Relaxed surfaces of SrLa2O4 (Pnma)

Miller indices refer to the conventional cell with roughly a = 10.3 Å, b = 3.7 Å, c = 12.5 Å. A slab's termination, or an adsorbate's site, needn't be the most stable one. Unless it was free, the lattice is the bulk crystal's, which may come from another functional.

A (001) slab (16 La, 32 O and 8 Sr atoms), relaxed in r2SCAN with the first 32 atoms held:
56
Lattice="3.6714 0 0 0 10.2774 0 0 0 39.399" pbc="T T F"
O 0.918 7.933 12.842
O 2.754 4.958 13.04
O 2.754 10.097 14
O 0.918 2.794 14.198
Sr 2.754 7.629 14.815
La 0.918 0.644 15.126
La 2.754 4.099 15.281
O 0.918 5.768 15.551
O 0.918 8.744 16.511
O 2.754 1.533 16.708
O 2.754 4.51 17.668
La 0.918 6.179 17.938
La 2.754 9.633 18.093
Sr 0.918 2.648 18.404
O 2.754 7.483 19.022
O 0.918 0.18 19.22
O 0.918 5.319 20.179
O 2.754 2.345 20.377
Sr 0.918 7.787 20.995
La 2.754 4.494 21.306
La 0.918 1.04 21.461
O 2.754 9.648 21.731
O 2.754 6.672 22.691
O 0.918 3.606 22.888
O 0.918 0.629 23.848
La 2.754 9.237 24.118
La 0.918 5.783 24.273
Sr 2.754 2.49 24.584
O 0.918 7.933 25.201
O 2.754 4.958 25.399
O 2.754 10.097 26.359
O 0.918 2.794 26.557
O 0.918 5.624 8.048
O 2.754 2.24 8.357
La 2.754 4.506 8.826
Sr 0.918 7.779 8.913
La 0.918 1.128 9.16
O 2.754 9.576 9.269
O 2.754 6.775 10.429
O 0.918 3.619 10.552
O 0.918 0.622 11.463
La 2.754 9.22 11.776
La 0.918 5.751 11.902
Sr 2.754 2.524 12.194
Sr 2.754 7.662 27.205
La 0.918 0.612 27.497
La 2.754 4.081 27.623
O 0.918 5.761 27.936
O 0.918 8.757 28.847
O 2.754 1.636 28.97
O 2.754 4.437 30.13
La 0.918 6.267 30.239
Sr 0.918 2.641 30.486
La 2.754 9.645 30.573
O 2.754 7.379 31.042
O 0.918 0.485 31.351
